Relaxed structures: SiSTe

In SiSTe, a fraction x of the Si atoms was replaced by Sn. Every composition used one cell of 12 atoms with 4 of these sites, and the atoms and the lattice relaxed.

SiSTe (P21/c), relaxed in r2SCAN+D3(BJ) (VASP):
{"group": "P2_1/c", "cell": {"a": 7.456, "b": 7.682, "c": 6.665, "beta": 113.87}, "sites": [["S", "4e", 0.184, 0.6217, 0.5177], ["Si", "4e", 0.13, 0.1244, 0.134], ["Te", "4e", 0.2855, 0.1147, 0.5472]]}

SiSTe (P21/c), relaxed in rev-vdW-DF2 (VASP):
{"group": "P2_1/c", "cell": {"a": 7.385, "b": 7.659, "c": 6.666, "beta": 113.8}, "sites": [["S", "4e", 0.1873, 0.6224, 0.5165], ["Si", "4e", 0.1328, 0.1245, 0.1396], ["Te", "4e", 0.2897, 0.1081, 0.556]]}

SiSTe (P21/c), relaxed in LDA (GPAW):
{"group": "P2_1/c", "cell": {"a": 7.203, "b": 7.478, "c": 6.538, "beta": 114.13}, "sites": [["S", "4e", 0.1897, 0.6262, 0.5165], ["Si", "4e", 0.137, 0.1243, 0.1434], ["Te", "4e", 0.2963, 0.1048, 0.5627]]}

SnSi3S4Te4 (P1), relaxed in rev-vdW-DF2 (VASP) (doubtful: two programs disagree under rev-vdW-DF2):
12
Lattice="7.371 0.4755 -0.6569 0.5211 7.8046 0.3675 -2.2313 0.1532 6.4415" pbc="T T T"
Te 2.355 3.151 0.254
S 1.73 6.625 0.381
Sn 0.704 1.044 0.971
Si 5.971 5.478 1.938
Te 4.845 7.617 2.682
S 5.117 3.694 2.814
S 0.652 4.723 3.267
Te 0.785 0.749 3.733
Si -0.233 3 4.22
Si 4.93 7.453 5.249
S 3.688 1.577 5.538
Te 3.42 5.488 5.867

SnSiS2Te2 (P21), relaxed in rev-vdW-DF2 (VASP) (doubtful: two programs disagree under rev-vdW-DF2):
{"group": "P2_1", "cell": {"a": 6.954, "b": 7.954, "c": 7.272, "beta": 111.56}, "sites": [["S", "2a", 0.2509, 0.6324, 0.825], ["S", "2a", 0.2604, 0.405, 0.2273], ["Si", "2a", 0.3897, 0.6244, 0.1429], ["Sn", "2a", 0.0955, 0.3613, 0.8644], ["Te", "2a", 0.2186, 0.0804, 0.71], ["Te", "2a", 0.3316, 0.8964, 0.2965]]}

SnSiS2Te2 (P21), relaxed in LDA (GPAW):
{"group": "P2_1", "cell": {"a": 6.796, "b": 7.74, "c": 7.049, "beta": 111.7}, "sites": [["S", "2a", 0.2492, 0.6334, 0.8228], ["S", "2a", 0.2594, 0.4032, 0.2345], ["Si", "2a", 0.3948, 0.6251, 0.1487], ["Sn", "2a", 0.0917, 0.3603, 0.8647], ["Te", "2a", 0.2109, 0.0752, 0.7064], ["Te", "2a", 0.337, 0.9027, 0.3018]]}

Sn3SiS4Te4 (P1), relaxed in rev-vdW-DF2 (VASP) (doubtful: two programs disagree under rev-vdW-DF2):
12
Lattice="7.2922 -0.4245 -0.7193 -0.4751 7.9004 -0.4771 -2.236 -0.2593 6.7582" pbc="T T T"
S 5.803 0.429 -0.431
Te 1.636 3.274 0.304
Si 0.595 1.023 0.873
Sn 5.25 4.469 1.351
Te 3.644 6.698 1.889
S 4.44 2.382 2.385
S 0.084 4.889 3.344
Te 0.941 0.589 3.356
Sn -0.653 2.715 4.263
Sn 3.896 6.121 4.566
Te 2.961 3.633 5.36
S -1.111 7.079 6.11

SnSTe (P21/c), relaxed in rev-vdW-DF2 (VASP) (doubtful: two programs disagree under rev-vdW-DF2):
{"group": "P2_1/c", "cell": {"a": 7.205, "b": 7.999, "c": 7.236, "beta": 111.77}, "sites": [["S", "4e", 0.2202, 0.611, 0.502], ["Sn", "4e", 0.1479, 0.1348, 0.1692], ["Te", "4e", 0.2968, 0.0673, 0.577]]}
